Relaxed surfaces of TaCoSi (Pnma)

Miller indices refer to the conventional cell with roughly a = 6.2 Å, b = 3.6 Å, c = 7.0 Å. A slab's termination, or an adsorbate's site, needn't be the most stable one. Unless it was free, the lattice is the bulk crystal's, which may come from another functional.

A (210) slab (20 Co, 20 Si and 20 Ta atoms), relaxed in r2SCAN:
60
Lattice="6.9721 0 0 0 9.5346 0 0 0 25.7295" pbc="T T F"
Si 0.838 0.369 7.38
Si 2.648 5.136 7.38
Ta 2.161 2.63 7.822
Ta 1.325 7.397 7.822
Co 0.481 4.644 8.169
Co 3.005 9.412 8.169
Co 6.577 2.116 8.302
Co 3.881 6.883 8.302
Si 4.357 1.622 8.655
Ta 4.782 4.171 8.695
Si 6.101 6.39 8.655
Ta 5.676 8.938 8.695
Si 0.779 3.187 9.869
Si 2.707 7.954 9.869
Ta 1.261 0.607 10.019
Ta 2.225 5.374 10.019
Co 3.038 2.616 10.411
Co 0.448 7.383 10.411
Co 3.959 0.152 10.579
Co 6.499 4.919 10.579
Ta 5.671 2.122 10.986
Ta 4.787 6.89 10.986
Si 4.284 4.341 11.221
Si 6.174 9.108 11.221
Si 2.668 1.178 12.156
Si 0.818 5.945 12.156
Ta 1.25 3.385 12.382
Ta 2.236 8.153 12.382
Co 0.44 0.636 12.793
Co 3.046 5.403 12.793
Co 3.927 2.891 12.936
Co 6.532 7.658 12.936
Ta 4.736 0.142 13.347
Ta 5.722 4.909 13.347
Si 6.154 2.349 13.573
Si 4.304 7.117 13.573
Si 2.688 3.954 14.508
Si 0.798 8.721 14.508
Ta 2.185 1.405 14.743
Ta 1.301 6.172 14.743
Co 0.473 3.376 15.151
Co 3.013 8.143 15.151
Co 6.524 0.911 15.318
Co 3.934 5.678 15.318
Ta 4.747 2.92 15.71
Ta 5.711 7.688 15.71
Si 4.265 0.341 15.861
Si 6.193 5.108 15.861
Ta 2.19 4.124 17.035
Ta 1.296 8.891 17.035
Si 0.871 1.905 17.075
Si 2.615 6.672 17.075
Co 3.091 1.411 17.427
Co 0.395 6.178 17.427
Co 6.491 3.65 17.561
Co 3.967 8.417 17.561
Ta 5.647 0.898 17.908
Ta 4.811 5.665 17.908
Si 4.324 3.158 18.35
Si 6.134 7.926 18.35

A (112) slab (20 Co, 20 Si and 20 Ta atoms), relaxed in r2SCAN:
60
Lattice="7.167 0 0 -3.4889 9.3704 0 0 0 25.4388" pbc="T T F"
Si 2.025 2.093 7.449
Si -0.764 4.511 7.425
Co 0.537 6.353 7.701
Ta 4.019 3.713 7.937
Co 1.391 0.047 8.104
Ta 2.455 8.447 8.05
Co 4.066 1.171 8.166
Si -0.105 8.399 8.347
Ta -0.52 2.037 8.367
Si 2.671 5.89 8.372
Ta -2.032 6.617 8.441
Co 1.278 4.016 8.504
Co -1.116 4.306 9.768
Si 0.173 0.056 9.929
Si 4.7 2.489 10.015
Ta 2.209 1.716 10.08
Ta 0.676 6.381 10.096
Co 3.394 7.239 10.344
Co -1.335 8.374 10.385
Ta 1.325 9.264 10.55
Ta 3.298 4.59 10.652
Si 0.839 3.827 10.789
Co -0.518 1.998 11.006
Si -1.815 6.231 10.979
Co 4.207 2.187 12.134
Si 2.836 0.377 12.219
Si 2.016 7.321 12.163
Ta -1.178 4.226 12.482
Ta -3.142 8.973 12.469
Co 1.549 5.166 12.666
Co 3.969 6.296 12.773
Ta 1.493 2.489 12.969
Ta -0.472 7.236 12.957
Si 6.17 1.715 13.219
Si 3.501 4.141 13.276
Co 1.31 9.275 13.305
Co 2.357 0.093 14.433
Si 0.165 5.231 14.46
Si -2.489 7.634 14.65
Ta 2.22 6.872 14.787
Ta 4.192 2.198 14.889
Co -0.315 3.088 15.054
Co 2.123 4.223 15.095
Ta 4.842 5.081 15.343
Ta 6.797 0.375 15.359
Si 0.818 8.973 15.424
Si 1.666 2.035 15.51
Co -0.534 7.156 15.671
Co 4.239 7.446 16.934
Ta 0.382 4.845 16.998
Ta 2.359 0.054 17.072
Si 5.623 3.063 17.092
Si 2.846 5.571 17.067
Co 4.94 0.92 17.273
Co 0.448 2.044 17.335
Ta 3.062 3.015 17.388
Ta 1.498 7.748 17.502
Co 4.98 5.109 17.738
Si -0.886 6.95 18.014
Si 3.492 9.368 17.99

A (101) slab (12 Co, 12 Si and 12 Ta atoms), relaxed in r2SCAN:
36
Lattice="3.6305 0 0 0 9.3164 0 0 0 27.3066" pbc="T T F"
Si 0.908 6.83 7.344
Ta 2.723 8.776 7.712
Ta 0.908 4.176 7.798
Si 0.908 1.235 8.211
Co 2.723 2.466 8.212
Co 2.723 6.343 8.661
Co 0.908 8.14 9.357
Si 2.723 4.192 9.593
Co 0.908 2.859 10.01
Ta 2.723 0.881 10.359
Ta 0.908 5.681 10.625
Si 2.723 7.575 10.6
Si 0.908 1.727 12.064
Ta 2.723 3.632 12.114
Ta 0.908 8.461 12.245
Co 2.723 6.474 12.711
Si 0.908 5.174 13.169
Co 2.723 1.139 13.287
Co 0.908 2.959 14.019
Si 2.723 8.241 14.137
Co 0.908 6.941 14.596
Ta 2.723 4.954 15.062
Ta 0.908 0.466 15.193
Si 2.723 2.372 15.242
Si 0.908 5.84 16.707
Ta 2.723 7.734 16.682
Ta 0.908 3.218 16.948
Co 2.723 1.24 17.297
Si 0.908 9.224 17.714
Co 2.723 5.275 17.95
Co 0.908 7.073 18.645
Co 0.908 1.632 19.095
Si 2.723 2.864 19.095
Ta 2.723 9.239 19.508
Ta 0.908 4.639 19.595
Si 2.723 6.585 19.963

A (013) slab (24 Co, 24 Si and 24 Ta atoms), relaxed in r2SCAN:
72
Lattice="6.1794 0 0 0 12.932 0 0 0 25.5106" pbc="T T F"
Si 1.64 1.827 7.492
Si 1.449 8.293 7.492
Ta 0.03 6.133 7.735
Ta 3.06 12.599 7.735
Si 4.445 4.253 7.874
Si 4.824 10.719 7.874
Co 3.87 2.047 8.038
Co 2.146 4.019 7.96
Co 5.399 8.513 8.038
Co 0.944 10.485 7.96
Ta 6.07 0.05 8.318
Ta 3.2 6.516 8.318
Ta 0.108 2.958 9.292
Ta 2.982 9.424 9.292
Co 2.21 1.015 9.719
Si 1.39 5.274 9.696
Co 0.88 7.481 9.719
Si 1.7 11.74 9.696
Si 4.473 1.198 10
Co 5.311 5.439 9.952
Si 4.796 7.664 10
Co 3.958 11.905 9.952
Ta 3.231 3.525 10.209
Ta 6.038 9.991 10.209
Ta 2.993 6.398 11.362
Ta 0.096 12.864 11.362
Si 1.372 2.218 11.559
Si 1.717 8.684 11.559
Co 0.866 4.399 11.658
Co 2.224 10.865 11.658
Co 5.299 2.4 11.875
Co 3.971 8.866 11.875
Si 4.791 4.615 12.008
Si 4.478 11.081 12.008
Ta 3.209 0.456 12.181
Ta 6.06 6.922 12.181
Ta 2.97 3.303 13.33
Ta 0.12 9.769 13.33
Si 1.701 5.61 13.503
Si 1.388 12.076 13.503
Co 0.881 1.359 13.635
Co 2.209 7.825 13.635
Co 3.956 5.826 13.852
Co 5.314 12.292 13.852
Si 4.807 1.541 13.952
Si 4.462 8.007 13.952
Ta 6.083 3.827 14.148
Ta 3.186 10.293 14.148
Ta 2.948 0.234 15.302
Ta 0.142 6.7 15.302
Si 1.706 2.561 15.511
Si 1.383 9.027 15.511
Co 2.221 4.786 15.559
Co 0.869 11.252 15.559
Co 3.969 2.744 15.792
Si 4.479 4.95 15.815
Co 5.3 9.21 15.792
Si 4.79 11.416 15.815
Ta 6.071 0.801 16.219
Ta 3.198 7.267 16.219
Ta 0.11 3.709 17.193
Ta 2.98 10.175 17.193
Co 2.31 1.712 17.472
Co 0.78 8.178 17.472
Si 1.356 5.971 17.636
Co 5.236 6.205 17.551
Si 1.734 12.437 17.636
Co 4.033 12.671 17.551
Ta 3.119 4.092 17.776
Ta 6.15 10.558 17.776
Si 4.539 1.932 18.019
Si 4.73 8.398 18.019

A (012) slab (20 Co, 20 Si and 20 Ta atoms), relaxed in r2SCAN:
60
Lattice="6.1794 0 0 0 10.0664 0 0 0 26.8291" pbc="T T F"
Si 4.737 0.072 7.672
Si 1.365 7.672 7.685
Co 0.809 9.901 7.718
Ta 6.103 2.318 7.789
Co 5.315 7.979 8.148
Ta 0.12 5.458 8.243
Co 2.018 3.671 8.684
Si 4.346 3.882 8.839
Ta 3.186 6.173 8.774
Si 1.877 1.413 8.979
Co 4.027 1.653 9.247
Ta 2.953 9.081 9.246
Co 0.863 7.29 10
Ta 6.104 9.866 9.975
Si 4.808 7.546 10.249
Si 1.419 5.126 10.379
Ta 0.115 2.817 10.51
Co 5.327 5.353 10.593
Co 2.227 0.97 11.184
Ta 3.231 3.505 11.228
Si 4.483 1.225 11.46
Si 1.718 8.861 11.576
Ta 2.994 6.567 11.805
Co 3.974 9.112 11.816
Co 0.88 4.68 12.501
Ta 6.067 7.239 12.526
Si 1.386 2.495 12.81
Si 4.803 4.934 12.754
Ta 0.118 0.211 13.087
Co 5.319 2.75 13.095
Ta 3.208 0.894 13.742
Co 2.229 8.421 13.734
Si 4.476 8.677 14.019
Si 1.713 6.238 14.075
Ta 2.977 3.932 14.303
Co 3.97 6.491 14.328
Co 0.884 2.059 15.013
Ta 6.084 4.604 15.025
Si 4.807 2.311 15.254
Si 1.393 9.947 15.369
Co 5.316 0.135 15.646
Ta 0.141 7.667 15.601
Co 2.237 5.818 16.236
Ta 3.205 8.355 16.319
Si 4.509 6.046 16.45
Si 1.718 3.625 16.58
Co 3.952 3.882 16.829
Ta 3.014 1.306 16.854
Ta 6.042 2.09 17.584
Co 0.937 9.518 17.583
Si 4.967 9.759 17.85
Si 1.256 7.29 17.99
Ta 0.097 4.998 18.055
Co 5.108 7.5 18.145
Ta 3.21 5.713 18.586
Co 2.225 3.192 18.682
Ta 3.014 8.854 19.04
Co 3.898 1.271 19.112
Si 4.455 3.5 19.144
Si 1.647 1.033 19.157
